Relaxed structures from a DFT study of a free-standing 0.69 nm thick (110) film of PtAl (P213); 12 atomic layers, both faces Al-terminated and cut 0.65 Å above the next Al/Pt layer

They can include metastable forms, forms that only their symmetry keeps from distorting, and reference structures, such as a clean host or a free molecule. Many lattices were held, and may come from another functional.

A film (8 Al and 8 Pt atoms), relaxed in PBEsol:
16
Lattice="4.8774 0 0 0 6.8977 0 0 0 21.5" pbc="T T F"
Al 1.799 4.957 7.709
Al 0.639 2.302 8.188
Pt 4.233 4.463 8.308
Pt 3.044 1.88 8.803
Pt 0.776 6.866 9.063
Al 3.21 6.349 9.674
Pt 1.708 4.178 10.099
Al 4.101 3.487 10.61
Al 1.663 1.686 10.89
Pt 4.146 0.995 11.401
Al 0.771 5.722 11.826
Pt 3.215 5.205 12.437
Pt 0.606 3.294 12.697
Pt 1.794 0.71 13.192
Al 3.077 2.871 13.312
Al 4.237 0.216 13.791

A film (8 Al and 8 Pt atoms), relaxed in r2SCAN:
16
Lattice="4.8774 0 0 0 6.8977 0 0 0 21.5" pbc="T T F"
Al 1.792 4.96 7.717
Al 0.645 2.329 8.19
Pt 4.227 4.478 8.3
Pt 3.047 1.895 8.784
Pt 0.776 6.891 9.03
Al 3.206 6.373 9.631
Pt 1.709 4.192 10.109
Al 4.108 3.488 10.613
Al 1.67 1.685 10.887
Pt 4.148 0.982 11.391
Al 0.768 5.698 11.869
Pt 3.214 5.18 12.47
Pt 0.608 3.279 12.716
Pt 1.788 0.695 13.2
Al 3.084 2.844 13.31
Al 4.23 0.214 13.783
